Relaxed point defects in Ca2Pt6Ge (C2/m)

Each is one defect in a periodic cell, named by the atoms that it adds and removes. Nearby atoms may have rearranged, and its site needn't be the most stable one. Unless it was free, the lattice is the bulk crystal's, which may come from another functional.

One interstitial He atom (Ca4Ge2HePt12), relaxed in r2SCAN with the lattice free:
19
Lattice="0 -5.5512 0 3.2371 13.8781 6.1199 -6.387 -13.8781 6.2288" pbc="T T T"
Pt -1.653 -5.551 1.94
Pt 0.782 -1.42 1.913
Pt 0.782 1.42 1.913
Pt -2.534 -9.683 4.246
Pt -2.534 -6.971 4.246
Pt -0.101 0 4.227
Pt 2.228 4.17 4.295
Pt 2.228 6.933 4.295
Ca -0.096 2.776 5.316
Ca -4.893 -11.102 5.397
Ge -1.682 -5.551 6.147
Ge 3.166 8.327 6.14
Ca -3.261 -8.327 6.922
Ca 1.575 5.551 6.986
Pt -0.755 -1.398 8.009
Pt -0.755 1.398 8.009
Pt -3.243 -5.551 8.091
He -2.665 -2.776 9.036
Pt -1.678 0 10.395

One interstitial F atom (Ca16FGe8Pt48), relaxed in r2SCAN with the lattice free:
73
Lattice="0 -11.1333 0 8.0784 5.5667 6.0373 4.994 22.2667 18.2285" pbc="T T T"
Pt 0.829 -6.981 1.865
Pt 0.829 -4.131 1.865
Pt 0.838 -1.427 1.876
Pt 0.838 1.447 1.876
Pt 2.405 -4.219 4.165
Pt 4.85 -2.816 4.151
Pt 2.308 -1.413 4.229
Pt 2.308 1.434 4.229
Pt 4.85 2.836 4.151
Pt 2.405 4.239 4.165
Ca 4.823 0.01 5.107
Ca 4.865 -5.556 5.189
Ge 3.249 -2.778 6.053
Ge 3.249 2.799 6.053
Ca 6.469 -2.771 6.865
Ca 6.469 2.791 6.865
Pt 4.108 -1.343 7.922
Pt 6.475 0.01 7.913
Pt 4.108 1.363 7.922
Pt 4.112 4.222 7.932
Pt 6.482 5.577 7.919
Pt 4.112 6.932 7.932
Pt 8.11 0.01 10.206
Pt 5.679 1.432 10.22
Pt 3.314 2.782 10.225
Pt 5.677 4.145 10.22
Pt 8.084 5.577 10.207
Pt 5.677 7.009 10.22
Pt 3.314 8.371 10.225
Pt 5.679 9.721 10.22
Ca 8.11 2.781 11.282
Ca 3.33 5.577 11.284
Ca 8.11 8.373 11.282
Ca 3.32 11.144 11.29
Ge 6.532 5.577 12.116
Ge 6.532 11.144 12.116
Ca 9.734 5.577 12.948
Ca 4.954 8.373 12.949
Ca 9.744 11.144 12.942
Ca 4.954 13.914 12.949
Pt 7.387 7.009 14.011
Pt 9.75 8.371 14.006
Pt 7.385 9.721 14.011
Pt 4.954 11.144 14.025
Pt 7.385 12.566 14.011
Pt 9.75 13.916 14.006
Pt 7.387 15.278 14.011
Pt 4.98 16.71 14.025
Pt 8.956 9.791 16.31
Pt 6.589 11.144 16.318
Pt 8.956 12.496 16.31
Pt 8.952 15.355 16.3
Pt 6.582 16.71 16.312
Pt 8.952 18.065 16.3
Ca 6.595 13.924 17.367
Ca 6.595 19.496 17.367
Ge 5.004 11.144 18.219
Ge 9.815 13.932 18.178
Ge 9.815 19.488 18.178
Ca 8.199 16.71 19.043
Ca 8.241 22.277 19.125
Pt 10.756 12.567 20.002
Pt 10.756 20.854 20.002
Pt 8.214 13.97 20.081
Pt 10.659 15.373 20.066
Pt 10.659 18.048 20.066
Pt 8.214 19.451 20.081
F 9.029 22.277 21.23
Pt 12.234 15.285 22.366
Pt 12.234 18.135 22.366
Pt 12.226 20.84 22.355
Pt 12.226 23.714 22.355
Ge 13.054 22.277 24.241

One interstitial B atom (BCa16Ge8Pt48), relaxed in r2SCAN with the lattice free:
73
Lattice="0 -11.1342 0 8.1061 5.5671 6.0688 5.0351 22.2684 18.2908" pbc="T T T"
Ge 0.034 -5.569 0.027
Pt 0.867 -1.429 1.838
Pt 0.867 1.426 1.838
Pt 0.856 -7 1.888
Pt 0.856 -4.138 1.888
Pt 2.429 -4.22 4.171
Pt 4.847 -2.827 4.19
Pt 2.435 -1.365 4.16
Pt 2.435 1.361 4.16
Pt 4.847 2.823 4.19
Pt 2.429 4.217 4.171
Ca 4.892 -5.569 5.219
Ca 4.812 -0.002 5.297
Ge 3.258 -2.79 6.071
Ge 3.258 2.787 6.071
Ca 6.496 -2.793 6.962
Ca 6.496 2.79 6.962
Pt 6.517 5.565 7.936
Pt 4.127 -1.358 7.964
Pt 6.505 -0.002 7.971
Pt 4.127 1.354 7.964
Pt 4.127 4.217 7.954
Pt 4.127 6.914 7.954
Pt 3.347 2.785 10.249
Pt 5.72 4.133 10.232
Pt 8.192 5.565 10.183
Pt 5.72 6.998 10.232
Pt 3.347 8.346 10.249
Pt 8.155 -0.002 10.25
Pt 5.712 1.422 10.27
Pt 5.712 9.708 10.27
Ca 8.174 2.779 11.28
Ca 3.357 5.565 11.303
Ca 8.174 8.351 11.28
Ca 3.341 11.132 11.307
Ge 6.663 5.565 12.06
Ge 6.576 11.132 12.16
Ca 9.798 5.565 12.97
Ca 4.979 8.364 12.98
Ca 9.782 11.132 12.98
Ca 4.979 13.901 12.98
Pt 5.103 5.565 14.002
Pt 7.44 6.993 14
Pt 9.799 8.352 14.038
Pt 7.424 9.699 14.04
Pt 7.424 12.565 14.04
Pt 9.799 13.913 14.038
Pt 7.44 15.271 14
Pt 4.982 11.132 14.07
Pt 9.01 9.785 16.334
Pt 6.63 11.132 16.34
Pt 9.01 12.48 16.334
Pt 8.99 15.347 16.317
Pt 8.99 18.052 16.317
Pt 6.637 16.699 16.38
Ca 6.666 13.903 17.409
Ca 6.666 19.496 17.409
Ge 5.04 11.132 18.245
Ge 9.835 13.963 18.188
Ge 9.835 19.436 18.188
Ca 8.256 16.699 19.1
Ca 8.259 22.267 19.075
Pt 8.261 13.927 20.135
Pt 10.718 15.346 20.117
Pt 10.718 18.053 20.117
Pt 8.261 19.472 20.135
Pt 10.654 12.574 20.158
Pt 10.654 20.825 20.158
B 11.562 22.267 21.288
Pt 12.291 15.266 22.438
Pt 12.291 18.133 22.438
Pt 12.246 20.792 22.565
Pt 12.246 23.741 22.565

One interstitial N atom (Ca16Ge8NPt48), relaxed in r2SCAN with the lattice free:
73
Lattice="0 -11.1501 0 8.1108 5.575 6.0673 5.064 22.3001 18.2515" pbc="T T T"
Pt 0.863 -1.428 1.842
Pt 0.863 1.428 1.842
Pt 0.872 -7.001 1.884
Pt 0.872 -4.149 1.884
Pt 2.501 -1.48 4.096
Pt 2.501 1.48 4.096
Pt 2.453 -4.232 4.181
Pt 4.907 -2.795 4.172
Pt 4.907 2.796 4.172
Pt 2.453 4.233 4.181
N 1.73 0 5.142
Ca 4.912 -5.575 5.2
Ca 4.878 0 5.256
Ge 3.343 -2.847 6.103
Ge 3.343 2.847 6.103
Ca 6.545 -2.791 6.903
Ca 6.545 2.792 6.903
Pt 6.525 5.575 7.944
Pt 4.212 -1.379 7.965
Pt 6.557 0 7.972
Pt 4.212 1.38 7.965
Pt 4.181 4.231 7.977
Pt 4.181 6.92 7.977
Pt 8.093 5.575 10.223
Pt 8.19 0 10.261
Pt 5.758 1.435 10.272
Pt 3.374 2.791 10.255
Pt 5.739 4.136 10.272
Pt 5.739 7.014 10.272
Pt 3.374 8.36 10.255
Pt 5.758 9.716 10.272
Ca 8.202 2.787 11.347
Ca 3.372 5.575 11.308
Ca 8.202 8.364 11.347
Ca 3.38 11.15 11.306
Ge 6.543 5.575 12.182
Ge 6.592 11.15 12.154
Ca 4.99 8.37 13.004
Ca 9.822 11.15 12.993
Ca 4.99 13.931 13.004
Ca 9.842 5.575 13.491
Pt 9.829 8.405 14.047
Pt 7.444 9.727 14.042
Pt 5.005 11.15 14.049
Pt 7.444 12.573 14.042
Pt 9.829 13.895 14.047
Pt 7.412 7.027 14.052
Pt 7.412 15.273 14.052
Pt 4.983 16.725 14.069
Pt 9.032 9.796 16.346
Pt 6.666 11.15 16.338
Pt 9.032 12.505 16.346
Pt 9.024 15.361 16.345
Pt 6.662 16.725 16.347
Pt 9.024 18.089 16.345
Ca 6.664 13.931 17.385
Ca 6.664 19.52 17.385
Ge 5.063 11.15 18.224
Ge 9.924 13.926 18.217
Ge 5.074 16.725 18.244
Ge 9.924 19.525 18.217
Ca 8.29 16.725 19.062
Ca 8.298 22.3 19.09
Pt 10.746 12.51 20.124
Pt 8.319 13.976 20.104
Pt 10.739 15.372 20.115
Pt 10.739 18.079 20.115
Pt 8.319 19.474 20.104
Pt 10.746 20.941 20.124
Pt 12.334 15.294 22.405
Pt 12.334 18.157 22.405
Pt 12.324 20.872 22.435
Pt 12.324 23.728 22.435

One interstitial C atom (CCa16Ge8Pt48), relaxed in r2SCAN with the lattice free:
73
Lattice="0 -11.1231 0 8.1112 5.5616 6.0719 5.0433 22.2463 18.2937" pbc="T T T"
Pt 0.901 -1.469 1.791
Pt 0.901 1.466 1.791
Pt 0.842 -7 1.868
Pt 0.842 -4.127 1.868
C 1.551 -0.002 3.099
Pt 2.49 -1.436 4.147
Pt 2.49 1.432 4.147
Pt 2.415 -4.209 4.193
Pt 4.883 -2.79 4.192
Pt 4.883 2.786 4.192
Pt 2.415 4.205 4.193
Ca 4.875 -5.563 5.216
Ca 4.895 -0.002 5.262
Ge 3.299 -2.816 6.121
Ge 8.1 -0.002 6.074
Ge 3.299 2.813 6.121
Ca 6.482 -2.778 6.914
Ca 6.482 2.775 6.914
Pt 6.484 5.56 7.948
Pt 4.129 -1.351 7.988
Pt 6.506 -0.002 7.977
Pt 4.129 1.347 7.988
Pt 4.142 4.205 7.995
Pt 4.142 6.914 7.995
Pt 8.156 -0.002 10.247
Pt 5.718 1.43 10.282
Pt 3.339 2.775 10.282
Pt 5.692 4.131 10.329
Pt 8.03 5.56 10.288
Pt 5.692 6.989 10.329
Pt 3.339 8.344 10.282
Pt 5.718 9.69 10.282
Ca 3.357 11.121 11.341
Ca 8.157 2.756 11.353
Ca 3.335 5.56 11.354
Ca 8.157 8.363 11.353
Ge 6.56 11.121 12.162
Ge 6.479 5.56 12.261
Ca 9.79 5.56 13.046
Ca 4.966 8.345 13.042
Ca 9.802 11.121 13.01
Ca 4.966 13.898 13.042
Pt 7.421 6.992 14.088
Pt 9.795 8.343 14.073
Pt 7.429 9.701 14.056
Pt 4.989 11.121 14.077
Pt 7.429 12.542 14.056
Pt 9.795 13.9 14.073
Pt 7.421 15.25 14.088
Pt 4.949 16.683 14.136
Pt 9.011 9.767 16.367
Pt 6.632 11.121 16.367
Pt 9.011 12.475 16.367
Pt 9.016 15.335 16.366
Pt 6.626 16.683 16.382
Pt 9.016 18.031 16.366
Ca 6.642 13.905 17.372
Ca 6.642 19.461 17.372
Ge 9.887 13.911 18.251
Ge 9.887 19.455 18.251
Ca 8.255 16.683 19.096
Ca 8.325 22.244 19.064
Pt 8.304 13.955 20.13
Pt 8.304 19.411 20.13
Pt 10.711 12.486 20.166
Pt 10.722 15.335 20.151
Pt 10.722 18.03 20.151
Pt 10.711 20.88 20.166
Pt 12.288 15.257 22.442
Pt 12.288 18.108 22.442
Pt 12.284 20.818 22.484
Pt 12.284 23.671 22.484
Ge 13.107 16.683 24.318

One interstitial O atom (Ca16Ge8OPt48), relaxed in r2SCAN with the lattice free:
73
Lattice="0.016 11.1174 0.0196 -8.089 5.5364 -6.1101 -27.2996 -0.05 -6.1148" pbc="T T T"
Ca -32.164 5.492 -11.398
Ca -32.162 11.073 -11.422
Pt -32.133 8.303 -10.414
Pt -29.715 9.721 -10.391
Pt -27.352 5.511 -10.334
Pt -29.712 6.872 -10.342
Pt -27.341 11.057 -10.336
Pt -29.709 12.418 -10.318
Pt -32.144 13.824 -10.337
Pt -29.706 15.279 -10.314
Pt -23.324 4.174 -8.052
Pt -28.136 9.642 -8.053
Pt -28.144 4.097 -8.026
Pt -25.703 5.519 -8.034
Pt -28.146 6.934 -8.023
Pt -23.324 6.881 -8.017
Pt -18.498 6.931 -7.982
Pt -20.884 8.312 -7.983
Pt -23.325 9.731 -7.981
Pt -18.509 9.655 -7.994
Pt -25.687 11.064 -8.043
Pt -23.324 12.434 -8.02
Pt -28.112 12.507 -8.045
Pt -18.502 12.494 -8.015
Pt -20.865 13.856 -8.028
Pt -18.485 15.19 -8.001
Ca -25.692 2.739 -7.004
Ca -20.871 5.517 -6.983
Ca -25.692 8.291 -6.979
Ca -16.084 8.284 -6.926
Ca -20.869 11.088 -6.95
Ca -16.026 13.808 -6.944
O -13.23 12.22 -6.453
Ge -22.452 2.735 -6.169
Ge -27.288 11.026 -6.174
Ge -27.289 5.519 -6.125
Ge -17.659 5.515 -6.119
Ge -22.467 8.309 -6.1
Ge -12.876 8.326 -6.12
Ge -17.651 11.08 -6.101
Ge -12.789 14.012 -6.057
Ca -19.25 2.745 -5.293
Ca -14.456 5.534 -5.284
Ca -19.265 8.302 -5.265
Ca -9.686 8.354 -5.324
Ca -9.655 13.873 -5.268
Ca -14.474 11.052 -5.095
Pt -7.241 4.113 -4.266
Pt -9.649 5.571 -4.25
Pt -7.273 6.966 -4.337
Pt -16.819 1.403 -4.22
Pt -14.43 2.811 -4.162
Pt -16.807 4.104 -4.225
Pt -11.994 4.206 -4.16
Pt -16.818 6.942 -4.215
Pt -12.002 6.904 -4.228
Pt -14.441 8.283 -4.199
Pt -16.847 9.637 -4.19
Pt -11.989 9.736 -4.197
Pt -7.211 9.681 -4.225
Pt -9.627 11.093 -4.191
Pt -7.209 12.52 -4.213
Pt -11.959 12.466 -4.05
Pt -5.698 6.839 -2.286
Pt -5.685 4.102 -1.977
Pt -3.198 8.388 -1.957
Pt -5.643 1.315 -1.9
Pt -3.214 2.78 -1.929
Pt -8.023 5.486 -1.937
Pt -5.624 9.693 -1.916
Pt -7.975 11.073 -1.901
Ca -3.246 5.576 -0.856
Ca -3.17 11.139 -0.854
